Relaxed structures from a DFT study of ZrCp(NMe2)3 adsorbed on AlN(0001), with NH2 on three in four of the top Al atoms and NH3 on the rest

They can include metastable forms and reference structures, such as a clean host or a free molecule. Learned potentials proposed many of the starting structures, and made any amorphous part.

A slab (Al48C11H59N63Zr), relaxed in r2SCAN+rVV10 with the first 57 atoms held:
182
Lattice="10.7517 0 0 -5.3759 9.3113 0 0 0 36" pbc="T T F"
H 1.787 0.009 5
H -0.886 1.552 5
H 1.786 3.095 5
H 7.163 3.113 5
H 4.49 4.656 5
H 1.787 6.216 5
H 7.163 6.199 5
H -0.885 7.759 5
H 1.787 9.303 5
N 7.169 0.002 6.022
N 4.48 1.552 6.023
N 9.854 1.552 6.022
N 1.793 3.106 6.022
N 7.169 3.103 6.022
N -0.896 4.656 6.023
N 4.478 4.656 6.022
N -3.583 6.209 6.023
N 1.793 6.206 6.022
N -0.897 7.76 6.023
N 4.48 7.759 6.023
N -3.583 9.31 6.023
Al 3.621 0.063 6.587
Al 0.896 1.552 6.617
Al 6.199 1.552 6.587
Al 3.62 3.041 6.587
Al -1.755 3.167 6.587
Al 0.823 4.656 6.587
Al 6.272 4.656 6.617
Al -1.755 6.144 6.587
Al 3.62 6.271 6.587
Al 0.896 7.76 6.617
Al 6.199 7.759 6.587
Al 3.621 9.248 6.587
N 3.584 0 8.482
N 8.96 0 8.482
N 0.896 1.552 8.482
N 6.272 1.552 8.482
N -1.792 3.104 8.482
N 3.584 3.104 8.482
N 0.896 4.656 8.482
N 6.272 4.656 8.482
N -1.792 6.207 8.482
N 3.584 6.207 8.482
N -4.48 7.759 8.482
N 0.896 7.759 8.482
Al 1.792 0 9.07
Al 7.168 0 9.07
Al -0.896 1.552 9.07
Al 4.48 1.552 9.07
Al 1.792 3.104 9.07
Al 7.168 3.104 9.07
Al -0.896 4.656 9.07
Al 4.48 4.656 9.07
Al -3.584 6.207 9.07
Al 1.792 6.207 9.07
Al -0.896 7.759 9.07
Al 4.48 7.759 9.07
N 1.79 0.007 10.945
N 1.787 3.103 10.95
N 7.163 6.203 10.947
N -0.89 7.756 10.946
N -0.892 1.55 10.953
N 4.48 1.553 10.959
N 7.169 3.108 10.951
N -0.895 4.655 10.958
N 4.484 4.651 10.95
N 1.793 6.212 10.951
N 4.479 7.759 10.957
N 1.788 9.31 10.95
Al 8.953 0.003 11.566
Al 0.897 1.554 11.583
Al 6.279 1.555 11.566
Al 3.575 3.107 11.566
Al 8.96 3.098 11.567
Al 0.902 4.659 11.567
Al 6.271 4.654 11.582
Al -1.797 6.211 11.556
Al 3.586 6.198 11.563
Al -4.473 7.762 11.553
Al 0.897 7.76 11.582
Al -1.793 9.303 11.553
N 3.564 3.1 13.449
N -1.804 6.211 13.434
N 3.598 6.192 13.446
N -4.47 7.768 13.429
N -1.792 9.297 13.428
N 3.571 9.308 13.449
N 0.9 1.555 13.463
N 6.276 1.563 13.45
N -1.784 3.098 13.451
N 0.901 4.671 13.451
N 6.271 4.655 13.461
N 0.896 7.761 13.46
Al 4.474 1.544 13.961
Al -0.898 4.663 13.978
Al 4.488 7.757 13.964
Al 1.8 0.004 14.066
Al 7.155 0.005 14.093
Al 9.86 1.54 14.081
Al 1.77 3.113 14.095
Al 7.178 3.112 14.088
Al 4.486 4.632 14.08
Al 1.809 6.223 14.073
Al 7.159 6.213 14.067
Al -0.897 7.75 14.067
N 1.865 0.086 15.934
N 7.007 0.051 15.938
N 9.878 1.379 15.919
N 4.41 1.478 15.889
N 1.594 3.147 15.936
N 7.285 3.22 15.932
N 4.522 4.439 15.926
N -0.946 4.741 15.913
N 7.036 6.231 15.93
N 1.929 6.366 15.911
N -0.86 7.647 15.93
N 4.564 7.739 15.894
H 1.009 0.545 16.244
H 5.195 0.905 16.22
H 3.508 1.035 16.158
H 4.491 2.435 16.244
H -1.846 4.349 16.219
H 7.047 5.262 16.245
H -0.878 5.741 16.193
H 5.402 7.187 16.177
H 3.691 7.331 16.244
H -0.042 8.167 16.245
H 4.658 8.713 16.208
H -0.174 4.184 16.288
H 7.154 0.909 16.448
H 9.031 1.086 16.384
H 7.931 2.624 16.426
H 3.632 4.225 16.356
H 2.5 5.708 16.42
H 1.082 6.519 16.443
H -2.921 6.646 16.403
H -1.633 8.11 16.395
H -3.55 8.489 16.385
H -0.375 2.054 16.483
H 1.82 2.345 16.508
H 6.423 3.315 16.456
H 1.749 3.981 16.484
H 5.004 5.123 16.495
H 1.964 8.571 16.474
H 10.19 0.452 18.317
H 4.391 3.261 18.317
H 2.935 6.786 18.305
H 3.032 0.942 18.387
H 9.101 2.595 18.352
H 0.519 6.626 18.526
H 3.972 5.479 18.896
C 3.1 6.088 19.138
H 0.947 0.193 19.194
C -0.019 0.694 19.242
C 3.329 1.534 19.243
C 4.036 2.756 19.205
C -1.167 2.766 19.326
N 0.134 2.125 19.405
N 1.927 5.271 19.38
H -1.092 3.849 19.462
C 0.758 6.132 19.48
H -0.126 5.571 19.793
H 3.351 6.706 20.016
H 10.159 0.255 20.074
H 8.9 2.387 20.1
Zr 1.69 3.322 20.103
H 0.91 6.928 20.226
C 4.186 3.218 20.536
C 3.042 1.24 20.598
H 4.671 4.133 20.841
H 2.497 0.381 20.962
C 3.576 2.277 21.398
N 0.848 3.819 21.925
H -0.317 2.086 22.117
H 1.955 5.593 22.117
H 3.518 2.344 22.474
C 0.066 2.906 22.728
C 1.357 4.911 22.727
H -0.794 3.416 23.189
H 0.537 5.493 23.175
H 0.655 2.469 23.552
H 1.989 4.557 23.558

A slab (Al48C11H59N63Zr), relaxed in r2SCAN+rVV10 with the first 57 atoms held:
182
Lattice="10.7517 0 0 -5.3759 9.3113 0 0 0 36" pbc="T T F"
H 1.787 0.009 5
H -0.886 1.552 5
H 1.786 3.095 5
H 7.163 3.113 5
H 4.49 4.656 5
H 1.787 6.216 5
H 7.163 6.199 5
H -0.885 7.759 5
H 1.787 9.303 5
N 7.169 0.002 6.022
N 4.48 1.552 6.023
N 9.854 1.552 6.022
N 1.793 3.106 6.022
N 7.169 3.103 6.022
N -0.896 4.656 6.023
N 4.478 4.656 6.022
N -3.583 6.209 6.023
N 1.793 6.206 6.022
N -0.897 7.76 6.023
N 4.48 7.759 6.023
N -3.583 9.31 6.023
Al 3.621 0.063 6.587
Al 0.896 1.552 6.617
Al 6.199 1.552 6.587
Al 3.62 3.041 6.587
Al -1.755 3.167 6.587
Al 0.823 4.656 6.587
Al 6.272 4.656 6.617
Al -1.755 6.144 6.587
Al 3.62 6.271 6.587
Al 0.896 7.76 6.617
Al 6.199 7.759 6.587
Al 3.621 9.248 6.587
N 3.584 0 8.482
N 8.96 0 8.482
N 0.896 1.552 8.482
N 6.272 1.552 8.482
N -1.792 3.104 8.482
N 3.584 3.104 8.482
N 0.896 4.656 8.482
N 6.272 4.656 8.482
N -1.792 6.207 8.482
N 3.584 6.207 8.482
N -4.48 7.759 8.482
N 0.896 7.759 8.482
Al 1.792 0 9.07
Al 7.168 0 9.07
Al -0.896 1.552 9.07
Al 4.48 1.552 9.07
Al 1.792 3.104 9.07
Al 7.168 3.104 9.07
Al -0.896 4.656 9.07
Al 4.48 4.656 9.07
Al -3.584 6.207 9.07
Al 1.792 6.207 9.07
Al -0.896 7.759 9.07
Al 4.48 7.759 9.07
N 1.791 0.007 10.946
N 4.483 4.652 10.95
N 1.794 6.213 10.95
N 7.162 6.202 10.946
N -0.89 7.758 10.947
N -0.893 1.549 10.95
N 4.48 1.554 10.958
N 1.787 3.103 10.951
N 7.168 3.108 10.953
N -0.895 4.655 10.957
N 4.478 7.759 10.959
N 1.787 9.31 10.951
Al 8.953 0.005 11.565
Al 0.894 1.553 11.582
Al 6.276 1.555 11.567
Al 3.577 3.107 11.567
Al 8.96 3.096 11.566
Al 0.903 4.662 11.563
Al 6.269 4.655 11.584
Al -1.798 6.212 11.553
Al 3.585 6.197 11.565
Al -4.472 7.762 11.552
Al 0.897 7.76 11.582
Al -1.792 9.305 11.556
N 0.902 4.677 13.445
N -1.804 6.212 13.429
N 3.596 6.192 13.449
N -4.468 7.767 13.427
N -1.789 9.3 13.434
N 3.572 9.31 13.449
N 0.894 1.552 13.461
N 6.272 1.562 13.451
N -1.783 3.095 13.45
N 3.567 3.1 13.452
N 6.267 4.657 13.464
N 0.897 7.759 13.462
Al 4.473 1.546 13.977
Al -0.898 4.664 13.964
Al 4.489 7.759 13.957
Al 1.8 0.004 14.066
Al 7.155 0.005 14.088
Al 9.858 1.538 14.093
Al 1.769 3.113 14.073
Al 7.175 3.113 14.084
Al 4.482 4.632 14.096
Al 1.809 6.225 14.082
Al 7.16 6.213 14.065
Al -0.896 7.749 14.068
N 7.009 0.046 15.933
N 1.868 0.088 15.93
N 9.89 1.384 15.938
N 4.429 1.469 15.913
N 1.583 3.138 15.912
N 7.306 3.208 15.922
N 4.544 4.461 15.937
N -0.918 4.737 15.895
N 7.058 6.231 15.932
N 1.957 6.353 15.929
N -0.85 7.635 15.931
N 4.576 7.734 15.882
H 5.413 7.175 16.149
H 1.004 0.529 16.245
H 5.219 0.886 16.22
H 3.529 1.03 16.195
H -0.127 4.183 16.241
H -1.807 4.331 16.21
H 7.087 5.26 16.244
H -0.858 5.737 16.18
H 3.707 7.32 16.233
H -0.017 8.131 16.245
H 4.677 8.698 16.218
H 4.527 2.419 16.284
H 7.196 0.905 16.428
H 9.071 1.08 16.443
H 1.864 2.313 16.426
H 7.981 2.622 16.391
H 1.886 3.947 16.434
H 2.579 5.687 16.368
H -2.887 6.649 16.382
H -1.607 8.114 16.405
H -3.513 8.498 16.396
H -0.348 2.068 16.477
H 6.471 3.308 16.485
H 3.743 4.19 16.49
H 5.127 5.064 16.504
H 1.121 6.437 16.493
H 1.981 8.564 16.458
H 0.774 3.969 18.335
H 8.003 4.076 18.276
H 3.066 6.956 18.312
H 5.756 6.958 18.324
H 2.083 1.985 18.477
H 6.691 2.023 18.48
H 1.364 5.503 18.995
H 7.449 5.561 19.049
C 1.305 4.43 19.18
C 7.536 4.484 19.183
C 3.701 6.923 19.186
C 5.113 6.93 19.193
C 2.495 2.397 19.41
N 2.619 3.845 19.358
N 6.246 3.873 19.433
C 6.391 2.428 19.46
H 3.461 1.915 19.579
H 5.459 1.935 19.749
H 8.235 4.294 20.014
H 0.668 4.273 20.067
Zr 4.417 4.625 20.095
H 1.826 2.078 20.226
H 7.157 2.114 20.186
C 3.256 6.836 20.528
C 5.542 6.848 20.541
H 2.228 6.796 20.857
H 6.567 6.817 20.882
C 4.395 6.795 21.366
N 4.38 3.673 21.931
H 2.287 3.711 22.082
H 6.462 3.585 22.165
H 4.389 6.724 22.443
C 3.168 3.567 22.713
C 5.551 3.493 22.76
H 5.555 2.501 23.236
H 3.084 2.577 23.188
H 3.13 4.314 23.525
H 5.601 4.237 23.574

A slab (Al48C11H59N63Zr), relaxed in r2SCAN+rVV10 with the first 57 atoms held:
182
Lattice="10.7517 0 0 -5.3759 9.3113 0 0 0 36" pbc="T T F"
H 1.787 0.009 5
H -0.886 1.552 5
H 1.786 3.095 5
H 7.163 3.113 5
H 4.49 4.656 5
H 1.787 6.216 5
H 7.163 6.199 5
H -0.885 7.759 5
H 1.787 9.303 5
N 7.169 0.002 6.022
N 4.48 1.552 6.023
N 9.854 1.552 6.022
N 1.793 3.106 6.022
N 7.169 3.103 6.022
N -0.896 4.656 6.023
N 4.478 4.656 6.022
N -3.583 6.209 6.023
N 1.793 6.206 6.022
N -0.897 7.76 6.023
N 4.48 7.759 6.023
N -3.583 9.31 6.023
Al 3.621 0.063 6.587
Al 0.896 1.552 6.617
Al 6.199 1.552 6.587
Al 3.62 3.041 6.587
Al -1.755 3.167 6.587
Al 0.823 4.656 6.587
Al 6.272 4.656 6.617
Al -1.755 6.144 6.587
Al 3.62 6.271 6.587
Al 0.896 7.76 6.617
Al 6.199 7.759 6.587
Al 3.621 9.248 6.587
N 3.584 0 8.482
N 8.96 0 8.482
N 0.896 1.552 8.482
N 6.272 1.552 8.482
N -1.792 3.104 8.482
N 3.584 3.104 8.482
N 0.896 4.656 8.482
N 6.272 4.656 8.482
N -1.792 6.207 8.482
N 3.584 6.207 8.482
N -4.48 7.759 8.482
N 0.896 7.759 8.482
Al 1.792 0 9.07
Al 7.168 0 9.07
Al -0.896 1.552 9.07
Al 4.48 1.552 9.07
Al 1.792 3.104 9.07
Al 7.168 3.104 9.07
Al -0.896 4.656 9.07
Al 4.48 4.656 9.07
Al -3.584 6.207 9.07
Al 1.792 6.207 9.07
Al -0.896 7.759 9.07
Al 4.48 7.759 9.07
N 1.791 0.006 10.946
N 1.794 6.212 10.95
N 7.162 6.202 10.946
N -0.889 7.756 10.945
N -0.893 1.549 10.952
N 4.481 1.553 10.957
N 1.787 3.102 10.951
N 7.169 3.108 10.952
N -0.895 4.653 10.957
N 4.484 4.651 10.951
N 4.479 7.758 10.958
N 1.789 9.31 10.952
Al 8.955 0.003 11.567
Al 0.895 1.552 11.582
Al 6.279 1.556 11.568
Al 3.577 3.106 11.565
Al 8.96 3.096 11.57
Al 0.902 4.661 11.564
Al 6.271 4.653 11.585
Al -1.797 6.21 11.551
Al 3.586 6.198 11.566
Al -4.473 7.761 11.553
Al 0.898 7.759 11.58
Al -1.792 9.304 11.553
N 3.565 3.098 13.449
N 0.901 4.674 13.448
N -1.803 6.209 13.425
N 3.597 6.192 13.45
N -4.468 7.766 13.428
N -1.788 9.299 13.428
N 0.895 1.551 13.461
N 6.276 1.564 13.454
N -1.784 3.094 13.456
N 6.269 4.653 13.465
N 0.898 7.759 13.457
N 3.576 9.307 13.451
Al 4.475 1.545 13.971
Al -0.898 4.663 13.971
Al 4.491 7.756 13.968
Al 1.804 0.003 14.063
Al 7.157 0.003 14.085
Al 9.859 1.537 14.094
Al 1.769 3.109 14.075
Al 7.177 3.113 14.098
Al 4.481 4.629 14.089
Al 1.809 6.225 14.08
Al 7.162 6.212 14.062
Al -0.896 7.747 14.058
N 1.875 0.088 15.929
N 7.018 0.053 15.928
N 9.902 1.385 15.939
N 4.426 1.469 15.903
N 1.585 3.165 15.918
N 7.306 3.21 15.944
N 4.548 4.46 15.927
N -0.918 4.743 15.904
N 7.06 6.223 15.925
N 1.96 6.355 15.92
N -0.844 7.629 15.916
N 4.584 7.747 15.9
H 1.012 0.543 16.23
H 5.215 0.89 16.218
H 3.529 1.021 16.182
H -1.807 4.348 16.231
H 7.103 5.25 16.23
H -0.851 5.748 16.175
H 5.413 7.183 16.18
H -0.009 8.128 16.222
H 4.693 8.718 16.217
H 4.518 2.413 16.285
H -0.129 4.189 16.255
H 3.71 7.352 16.26
H 7.185 0.921 16.416
H 9.077 1.097 16.444
H 7.987 2.636 16.419
H 1.87 4.027 16.363
H 2.625 5.742 16.371
H -2.903 6.655 16.392
H -1.598 8.102 16.4
H -3.534 8.494 16.384
H -0.333 2.071 16.474
H 1.914 2.39 16.477
H 6.462 3.284 16.497
H 3.756 4.203 16.497
H 5.14 5.074 16.47
H 1.151 6.464 16.518
H 1.996 8.582 16.463
H 0.226 9.119 18.147
H 2.028 1.067 18.31
H 3.555 6.323 18.333
H 5.823 5.54 18.37
H 1.288 3.624 18.595
H -1.445 9.187 18.716
H 7.215 1.506 18.877
C -0.407 9.307 19.025
C 1.911 1.595 19.248
C 5.633 5.076 19.349
C 3.394 5.868 19.322
C 1.52 2.943 19.4
H 6.286 4.202 19.42
H 2.338 5.61 19.407
N 4.237 4.711 19.518
N 5.214 1.313 19.576
C 6.64 1.47 19.817
H -0.174 8.514 19.756
H 5.959 5.797 20.116
H 3.611 6.655 20.063
Zr 3.948 2.809 20.291
H 7.038 0.627 20.403
H 6.853 2.381 20.381
C 2.126 1.056 20.541
H 2.445 0.048 20.763
C 1.496 3.242 20.782
H 1.25 4.197 21.225
C 1.865 2.072 21.49
N 4.843 3.137 22.125
H 4.604 5.216 22.2
H 5.167 1.083 22.417
H 1.945 1.977 22.562
C 4.859 4.383 22.858
C 5.187 2.021 22.98
H 5.853 4.58 23.288
H 6.198 2.135 23.399
H 4.144 4.381 23.697
H 4.495 1.92 23.832

A slab (Al48C11H59N63Zr), relaxed in r2SCAN+rVV10 with the first 57 atoms held:
182
Lattice="10.7517 0 0 -5.3759 9.3113 0 0 0 36" pbc="T T F"
H 1.787 0.009 5
H -0.886 1.552 5
H 1.786 3.095 5
H 7.163 3.113 5
H 4.49 4.656 5
H 1.787 6.216 5
H 7.163 6.199 5
H -0.885 7.759 5
H 1.787 9.303 5
N 7.169 0.002 6.022
N 4.48 1.552 6.023
N 9.854 1.552 6.022
N 1.793 3.106 6.022
N 7.169 3.103 6.022
N -0.896 4.656 6.023
N 4.478 4.656 6.022
N -3.583 6.209 6.023
N 1.793 6.206 6.022
N -0.897 7.76 6.023
N 4.48 7.759 6.023
N -3.583 9.31 6.023
Al 3.621 0.063 6.587
Al 0.896 1.552 6.617
Al 6.199 1.552 6.587
Al 3.62 3.041 6.587
Al -1.755 3.167 6.587
Al 0.823 4.656 6.587
Al 6.272 4.656 6.617
Al -1.755 6.144 6.587
Al 3.62 6.271 6.587
Al 0.896 7.76 6.617
Al 6.199 7.759 6.587
Al 3.621 9.248 6.587
N 3.584 0 8.482
N 8.96 0 8.482
N 0.896 1.552 8.482
N 6.272 1.552 8.482
N -1.792 3.104 8.482
N 3.584 3.104 8.482
N 0.896 4.656 8.482
N 6.272 4.656 8.482
N -1.792 6.207 8.482
N 3.584 6.207 8.482
N -4.48 7.759 8.482
N 0.896 7.759 8.482
Al 1.792 0 9.07
Al 7.168 0 9.07
Al -0.896 1.552 9.07
Al 4.48 1.552 9.07
Al 1.792 3.104 9.07
Al 7.168 3.104 9.07
Al -0.896 4.656 9.07
Al 4.48 4.656 9.07
Al -3.584 6.207 9.07
Al 1.792 6.207 9.07
Al -0.896 7.759 9.07
Al 4.48 7.759 9.07
N 1.79 0.007 10.946
N 7.163 6.203 10.945
N -0.89 7.756 10.947
N -0.892 1.548 10.952
N 4.479 1.553 10.957
N 1.785 3.103 10.95
N 7.168 3.107 10.951
N -0.894 4.654 10.959
N 4.482 4.651 10.951
N 1.792 6.212 10.951
N 4.478 7.758 10.957
N 1.787 9.309 10.952
Al 8.953 0.002 11.565
Al 0.896 1.554 11.584
Al 6.276 1.555 11.565
Al 3.574 3.105 11.565
Al 8.96 3.097 11.566
Al 0.903 4.66 11.569
Al 6.271 4.655 11.579
Al -1.798 6.211 11.555
Al 3.583 6.199 11.565
Al -4.473 7.762 11.553
Al 0.898 7.758 11.585
Al -1.793 9.304 11.553
N 6.272 1.563 13.45
N 3.562 3.097 13.447
N -1.804 6.209 13.431
N 3.595 6.193 13.449
N -4.471 7.766 13.429
N -1.791 9.298 13.428
N 3.57 9.306 13.449
N 0.896 1.554 13.463
N -1.785 3.095 13.45
N 0.903 4.673 13.456
N 6.27 4.656 13.456
N 0.898 7.757 13.465
Al 4.471 1.545 13.971
Al -0.898 4.661 13.972
Al 4.488 7.757 13.967
Al 1.8 0.003 14.066
Al 7.153 0.007 14.088
Al 9.857 1.536 14.083
Al 1.77 3.11 14.095
Al 7.175 3.114 14.082
Al 4.483 4.63 14.072
Al 1.812 6.221 14.093
Al 7.158 6.212 14.064
Al -0.898 7.75 14.063
N 7.006 0.049 15.934
N 1.871 0.093 15.928
N 9.899 1.386 15.925
N 4.416 1.483 15.904
N 1.591 3.152 15.937
N 7.29 3.222 15.924
N 4.541 4.444 15.909
N -0.94 4.75 15.904
N 7.042 6.227 15.929
N 1.925 6.37 15.939
N -0.863 7.65 15.926
N 4.575 7.745 15.899
H 1.017 0.556 16.238
H 5.208 0.917 16.23
H 3.518 1.035 16.183
H -1.838 4.356 16.215
H 7.085 5.258 16.244
H -0.882 5.756 16.166
H 5.413 7.189 16.174
H -0.039 8.165 16.239
H 4.678 8.717 16.215
H 4.492 2.444 16.254
H -0.166 4.208 16.299
H 3.71 7.34 16.267
H 7.197 0.9 16.442
H 9.074 1.121 16.441
H -0.326 2.087 16.432
H 7.949 2.627 16.403
H 3.675 4.276 16.402
H 5.096 5.095 16.448
H -2.927 6.671 16.395
H -1.629 8.13 16.385
H -3.53 8.511 16.406
H 1.991 8.558 16.435
H 1.885 2.365 16.502
H 6.434 3.3 16.458
H 1.786 4 16.451
H 2.513 5.75 16.479
H 1.071 6.515 16.462
H 9.112 2.804 18.144
H 4.633 5.993 18.276
H 4.432 3.64 18.424
H -1.065 6.486 18.382
H 0.466 1.566 18.549
H 1.316 7.672 18.473
H -1.902 4.367 18.919
C -1.5 3.367 19.077
H 3.48 7.061 19.088
C 4.012 6.113 19.176
C 3.839 3.754 19.343
N 3.096 5.006 19.348
C -0.496 6.673 19.281
C 0.763 7.309 19.327
H 3.172 2.89 19.407
C 0.411 2.045 19.538
N -0.108 3.403 19.464
H 8.634 2.865 19.84
H 1.409 2.023 19.982
H 4.715 6.196 20.022
Zr 1.167 4.897 20.15
H -0.231 1.414 20.172
H 4.538 3.692 20.192
C -0.866 6.341 20.607
C 1.175 7.371 20.68
H -1.771 5.833 20.907
H 2.105 7.784 21.046
C 0.164 6.778 21.473
N 1.685 4.04 21.96
H 3.565 4.966 22.062
H -0.148 3.059 22.235
H 0.182 6.667 22.547
C 2.85 4.454 22.71
C 0.73 3.363 22.809
H 3.363 3.591 23.162
H 1.168 2.46 23.261
H 2.591 5.139 23.535
H 0.387 4.002 23.641
